Relaxed structures: MnIr4

In MnIr4, a fraction x of the Mn atoms was replaced by Re. Every composition used one cell of 10 atoms with 2 of these sites, and the atoms and the lattice relaxed.

MnIr4 (I4/m), spin-polarized, not the ground state, relaxed in PBEsol:
{"group": "I4/m", "cell": {"a": 5.982, "c": 3.777}, "sites": [["Ir", "8h", 0.1012, 0.2962, 0.5], ["Mn", "2a", 0, 0, 0]]}

MnIr4 (I4/m), spin-polarized, not the ground state, relaxed in HSE06:
{"group": "I4/m", "cell": {"a": 6.044, "c": 3.855}, "sites": [["Ir", "8h", 0.1018, 0.3067, 0.5], ["Mn", "2a", 0, 0, 0]]}

MnReIr8 (P4/m), spin-polarized, relaxed in PBEsol:
{"group": "P4/m", "cell": {"a": 6.026, "c": 3.816}, "sites": [["Ir", "4j", 0.2041, 0.3962, 0], ["Ir", "4k", 0.1006, 0.7026, 0.5], ["Mn", "1d", 0.5, 0.5, 0.5], ["Re", "1a", 0, 0, 0]]}

MnReIr8 (P4/m), spin-polarized, relaxed in HSE06:
{"group": "P4/m", "cell": {"a": 6.054, "c": 3.846}, "sites": [["Ir", "4j", 0.1949, 0.3932, 0], ["Ir", "4k", 0.095, 0.7036, 0.5], ["Mn", "1d", 0.5, 0.5, 0.5], ["Re", "1a", 0, 0, 0]]}

ReIr4 (I4/m), relaxed in r2SCAN:
{"group": "I4/m", "cell": {"a": 6.089, "c": 3.849}, "sites": [["Ir", "8h", 0.1048, 0.295, 0.5], ["Re", "2a", 0, 0, 0]]}

ReIr4 (I4/m), relaxed in PBEsol:
{"group": "I4/m", "cell": {"a": 6.068, "c": 3.834}, "sites": [["Ir", "8h", 0.1043, 0.2955, 0.5], ["Re", "2a", 0, 0, 0]]}
